Relaxed structures: Pnma CuSbS2(001) on P-3m1 SrZn2As2(0001)

2 cells of CuSbS2(001) on 3 of SrZn2As2(0001), with [110] along [1-100]; the film is strained by +4.3% and −3.4% in the plane and +0.7% along its normal. The learned potential PET-MAD placed the film on the substrate, for up to three pairs of terminations. DFT then relaxed up to 6 Å on each side of the interface, with the rest of the substrate held and the rest of the film rigid, and the same atoms of each slab alone.

The interface (24 As, 16 Cu, 32 S, 16 Sb, 12 Sr and 24 Zn atoms), relaxed in r2SCAN+rVV10:
124
Lattice="0 7.2785 0 -6.3034 -3.6392 0 0 0 69.12" pbc="T T F"
Zn -4.203 -2.426 6.57
Zn -2.102 1.214 6.57
Zn -0.001 4.853 6.57
As -2.104 -1.214 6.918
As -4.205 2.425 6.918
As -0.003 2.425 6.918
Sr -4.202 0.004 9.024
Sr 0 0.004 9.024
Sr -2.101 3.643 9.024
As -4.202 -2.426 10.995
As -2.101 1.213 10.995
As 0 4.852 10.995
Zn -2.101 -1.213 11.715
Zn -4.202 2.426 11.715
Zn 0 2.426 11.715
Zn -4.202 -2.426 13.583
Zn -2.101 1.213 13.583
Zn 0 4.852 13.583
As -2.101 -1.213 14.303
As -4.202 2.426 14.303
As 0 2.426 14.303
Sr -4.202 0 16.272
Sr 0 0 16.272
Sr -2.101 3.639 16.272
As -4.202 -2.426 18.241
As -2.101 1.213 18.241
As 0 4.852 18.241
Zn -2.101 -1.213 18.962
Zn -4.202 2.426 18.962
Zn 0 2.426 18.962
Zn -4.202 -2.426 20.83
Zn -2.101 1.213 20.83
Zn 0 4.852 20.83
As -2.101 -1.213 21.55
As -4.202 2.426 21.55
As 0 2.426 21.55
Sr -4.202 0 23.519
Sr 0 0 23.519
Sr -2.101 3.639 23.519
As -4.202 -2.426 25.488
As -2.101 1.213 25.488
As 0 4.852 25.488
Zn -2.101 -1.213 26.209
Zn -4.202 2.426 26.209
Zn 0 2.426 26.209
Zn -4.202 -2.426 28.077
Zn -2.101 1.213 28.077
Zn 0 4.852 28.077
As -2.101 -1.203 28.79
As -4.206 2.426 28.788
As 0 2.43 28.795
Sr -2.135 3.671 30.739
Sr -6.29 -3.632 30.771
Sr -4.197 0.01 30.765
As -2.107 1.275 32.676
As -0.06 4.871 32.707
As -4.163 4.861 32.974
Zn -0.004 2.491 33.14
Zn -1.964 -1.024 33.533
Zn -4.281 2.212 33.47
Sb -2.886 3.845 35.609
Sb -0.063 1.75 35.731
S -4.236 1.805 35.921
S -1.234 -0.415 35.977
Cu -3.202 0.07 37.033
Cu -6.19 1.764 37.132
S -4.273 -1.963 37.17
S -0.986 3.412 37.388
S -2.715 0.674 39.22
S -5.812 2.541 39.245
Cu -4.667 4.537 39.283
Cu -1.58 2.632 39.406
S -5.831 -1.11 40.433
S -2.68 4.349 40.433
Sb -4.605 0.979 40.923
Sb -1.453 6.438 40.923
Sb -1.621 2.634 42.777
Sb -4.772 4.453 42.777
S -3.538 -0.74 43.265
S -0.386 4.719 43.265
Cu -4.682 0.915 44.383
Cu -1.531 6.374 44.383
S -0.393 1.094 44.459
S -3.545 2.913 44.459
S -5.12 0.185 46.498
S -1.969 5.644 46.498
Cu -6.261 -1.813 46.574
Cu -3.109 3.646 46.574
S -1.965 1.99 47.692
S -5.117 3.81 47.692
Sb -3.195 -0.098 48.18
Sb -0.043 5.361 48.18
Sb -6.177 -1.757 50.033
Sb -3.026 3.702 50.033
S -1.106 -0.203 50.526
S -4.257 1.616 50.526
Cu -3.114 -0.04 51.643
Cu -6.266 1.779 51.643
S -4.254 -2.037 51.713
S -1.103 3.422 51.713
S -2.682 0.696 53.757
S -5.833 2.516 53.757
Cu -1.539 2.69 53.829
Cu -4.691 4.51 53.829
S -5.831 -1.11 54.946
S -2.68 4.349 54.946
Sb -4.605 0.979 55.436
Sb -1.453 6.438 55.436
Sb -1.621 2.634 57.289
Sb -4.772 4.453 57.289
S -3.538 -0.74 57.777
S -0.386 4.719 57.777
Cu -4.683 0.914 58.876
Cu -1.532 6.373 58.876
S -0.398 1.097 58.959
S -3.55 2.917 58.959
S -5.129 0.161 60.968
S -1.978 5.62 60.968
Cu -6.269 -1.813 61.088
Cu -3.117 3.646 61.088
S -1.961 2.011 62.189
S -5.112 3.831 62.189
Sb -3.124 -0.01 62.57
Sb -6.276 1.809 62.57

The strained slab of Pnma CuSbS2(001) alone (16 Cu, 32 S and 16 Sb atoms), relaxed in r2SCAN+rVV10:
64
Lattice="0 7.2785 0 -6.3034 -3.6392 0 0 0 40.32" pbc="T T F"
Sb -6.249 -1.788 6.703
Sb -3.099 3.669 6.704
S -1.114 -0.174 7.074
S -4.266 1.644 7.076
Cu -3.095 0.031 8.187
Cu -6.249 1.852 8.187
S -4.238 -1.944 8.276
S -1.086 3.515 8.276
S -2.678 0.737 10.309
S -5.83 2.557 10.309
Cu -1.537 2.732 10.361
Cu -4.689 4.551 10.361
S -5.831 -1.066 11.489
S -2.679 4.393 11.489
Sb -1.453 -0.796 11.979
Sb -4.604 1.023 11.979
Sb -1.62 2.677 13.832
Sb -4.772 4.497 13.832
S -3.538 -0.697 14.32
S -0.386 4.762 14.32
Cu -1.53 -0.861 15.438
Cu -4.682 0.959 15.438
S -0.393 1.137 15.515
S -3.544 2.957 15.515
Cu -6.26 -1.769 17.629
S -5.12 0.228 17.553
Cu -3.109 3.69 17.629
S -1.968 5.687 17.553
S -1.965 2.034 18.748
S -5.116 3.854 18.748
Sb -3.194 -0.054 19.236
Sb -0.042 5.404 19.236
Sb -6.177 -1.713 21.089
Sb -3.025 3.746 21.089
S -1.105 -0.16 21.582
S -4.257 1.66 21.582
Cu -3.114 0.004 22.698
Cu -6.266 1.823 22.698
S -4.254 -1.993 22.769
S -1.102 3.466 22.769
S -2.681 0.74 24.812
S -5.833 2.56 24.812
Cu -1.538 2.734 24.885
Cu -4.69 4.554 24.885
S -5.831 -1.066 26.002
S -2.679 4.393 26.002
Sb -1.453 -0.796 26.492
Sb -4.604 1.023 26.492
Sb -1.62 2.677 28.345
Sb -4.772 4.497 28.345
S -3.538 -0.697 28.833
S -0.386 4.762 28.833
Cu -1.531 -0.862 29.932
Cu -4.683 0.958 29.932
S -0.398 1.141 30.015
S -3.549 2.961 30.015
S -5.129 0.205 32.024
S -1.977 5.664 32.024
Cu -6.268 -1.769 32.144
Cu -3.116 3.69 32.144
S -1.96 2.055 33.244
S -5.112 3.874 33.244
Sb -3.123 0.033 33.625
Sb -6.275 1.853 33.625

The interface (24 As, 16 Cu, 32 S, 16 Sb, 12 Sr and 24 Zn atoms), relaxed in r2SCAN+rVV10:
124
Lattice="0 7.2785 0 -6.3034 -3.6392 0 0 0 69.12" pbc="T T F"
Zn -4.203 -2.426 6.602
Zn -2.102 1.214 6.602
Zn -0.001 4.853 6.602
As -2.104 -1.214 6.95
As -4.205 2.425 6.95
As -0.003 2.425 6.95
Sr -4.202 0.004 9.056
Sr 0 0.004 9.056
Sr -2.101 3.643 9.056
As -4.202 -2.426 11.027
As -2.101 1.213 11.027
As 0 4.852 11.027
Zn -2.101 -1.213 11.747
Zn -4.202 2.426 11.747
Zn 0 2.426 11.747
Zn -4.202 -2.426 13.615
Zn -2.101 1.213 13.615
Zn 0 4.852 13.615
As -2.101 -1.213 14.335
As -4.202 2.426 14.335
As 0 2.426 14.335
Sr -4.202 0 16.304
Sr 0 0 16.304
Sr -2.101 3.639 16.304
As -4.202 -2.426 18.273
As -2.101 1.213 18.273
As 0 4.852 18.273
Zn -2.101 -1.213 18.994
Zn -4.202 2.426 18.994
Zn 0 2.426 18.994
Zn -4.202 -2.426 20.862
Zn -2.101 1.213 20.862
Zn 0 4.852 20.862
As -2.101 -1.213 21.582
As -4.202 2.426 21.582
As 0 2.426 21.582
Sr -4.202 0 23.551
Sr 0 0 23.551
Sr -2.101 3.639 23.551
As -4.202 -2.426 25.52
As -2.101 1.213 25.52
As 0 4.852 25.52
Zn -2.101 -1.213 26.241
Zn -4.202 2.426 26.241
Zn 0 2.426 26.241
Zn -4.202 -2.426 28.109
Zn -2.101 1.213 28.109
Zn 0 4.852 28.109
As -2.101 -1.213 28.822
As -4.203 2.424 28.822
As -0.003 2.431 28.816
Sr -6.301 -3.619 30.782
Sr -4.201 -0.024 30.795
Sr -2.117 3.647 30.795
As -6.296 1.223 32.663
As -2.095 1.221 32.709
As -4.23 -2.414 33.104
Zn -4.205 2.376 33.291
Zn -0.142 2.554 33.432
Zn -2.037 6.085 33.416
Cu -5.484 -2.607 35.217
S -0.846 6.602 35.563
S -3.922 1.115 35.675
S -0.613 2.826 36.077
Cu -2.806 2.977 36.258
S -3.943 4.772 36.929
Sb -5.998 1.231 37.056
Sb -2.669 -0.394 37.36
Sb -6.014 -2.497 39.14
Sb -2.884 2.937 39.21
S -4.849 -0.415 39.649
S -1.686 5.01 39.682
Cu -2.834 -0.612 40.761
Cu -5.986 1.207 40.761
S -1.697 1.386 40.837
S -4.849 3.205 40.837
S -3.272 -1.343 42.876
S -0.121 4.116 42.876
Cu -1.261 2.119 42.952
Cu -4.413 3.938 42.952
S -0.117 0.463 44.07
S -3.269 2.282 44.07
Sb -4.498 0.194 44.558
Sb -1.347 5.653 44.558
Sb -1.178 2.175 46.411
Sb -4.33 3.995 46.411
S -2.409 0.089 46.904
S -5.561 1.909 46.904
Cu -4.418 0.252 48.021
Cu -1.266 5.711 48.021
S -5.558 -1.745 48.091
S -2.406 3.714 48.091
S -3.985 0.988 50.135
S -0.834 6.447 50.135
Cu -5.994 -2.476 50.207
Cu -2.843 2.983 50.207
S -0.832 2.821 51.324
S -3.983 4.641 51.324
Sb -2.757 -0.548 51.814
Sb -5.909 1.272 51.814
Sb -6.076 -2.533 53.667
Sb -2.924 2.926 53.667
S -4.842 -0.448 54.156
S -1.69 5.011 54.156
Cu -2.834 -0.612 55.273
Cu -5.986 1.207 55.273
S -1.697 1.386 55.35
S -4.849 3.205 55.35
S -3.272 -1.343 57.388
S -0.121 4.116 57.388
Cu -1.261 2.119 57.464
Cu -4.413 3.938 57.464
S -0.095 0.503 58.547
S -3.247 2.323 58.547
Sb -4.439 0.275 59.018
Sb -1.287 5.734 59.018
Sb -1.109 2.384 61.015
Sb -4.26 4.204 61.015
Cu -4.392 0.329 61.72
Cu -1.24 5.788 61.72
S -2.22 0.452 61.977
S -5.372 2.271 61.977
S -5.432 -1.462 62.565
S -2.28 3.997 62.565

The strained slab of Pnma CuSbS2(001) alone (16 Cu, 32 S and 16 Sb atoms), relaxed in r2SCAN+rVV10:
64
Lattice="0 7.2785 0 -6.3034 -3.6392 0 0 0 40.32" pbc="T T F"
S -3.926 1.216 6.692
S -0.775 6.675 6.692
S -0.727 3.115 7.277
S -3.879 4.934 7.277
Cu -6.046 -2.46 7.564
Cu -2.895 2.998 7.564
Sb -2.766 -0.413 8.219
Sb -5.917 1.407 8.219
Sb -6.076 -2.49 10.242
Sb -2.925 2.969 10.242
S -4.882 -0.441 10.705
S -1.73 5.018 10.705
Cu -2.895 -0.644 11.807
Cu -6.047 1.176 11.807
S -1.757 1.355 11.883
S -4.909 3.174 11.883
S -3.333 -1.374 13.922
S -0.181 4.085 13.922
Cu -1.322 2.088 13.998
Cu -4.473 3.907 13.998
S -0.178 0.432 15.117
S -3.33 2.251 15.117
Sb -4.559 0.163 15.605
Sb -1.407 5.622 15.605
Sb -1.238 2.144 17.457
Sb -4.39 3.963 17.457
S -2.47 0.058 17.95
S -5.622 1.877 17.95
S -5.619 -1.776 19.138
Cu -4.479 0.221 19.067
S -2.467 3.683 19.138
Cu -1.327 5.68 19.067
S -4.046 0.957 21.181
S -0.894 6.416 21.181
Cu -6.055 -2.507 21.254
Cu -2.903 2.951 21.254
S -0.892 2.79 22.37
S -4.044 4.61 22.37
Sb -2.818 -0.579 22.86
Sb -5.969 1.24 22.86
Sb -6.136 -2.564 24.714
Sb -2.985 2.895 24.714
S -4.902 -0.479 25.202
S -1.751 4.98 25.202
Cu -2.895 -0.644 26.32
Cu -6.047 1.176 26.32
S -1.757 1.355 26.396
S -4.909 3.174 26.396
S -3.333 -1.374 28.435
S -0.181 4.085 28.435
Cu -1.322 2.088 28.511
Cu -4.473 3.907 28.511
S -0.156 0.472 29.594
S -3.307 2.291 29.594
Sb -4.5 0.244 30.064
Sb -1.348 5.703 30.064
Sb -1.169 2.353 32.061
Sb -4.321 4.173 32.061
Cu -4.452 0.298 32.767
Cu -1.301 5.757 32.767
S -2.281 0.421 33.023
S -5.432 2.24 33.023
S -5.492 -1.493 33.612
S -2.34 3.966 33.612
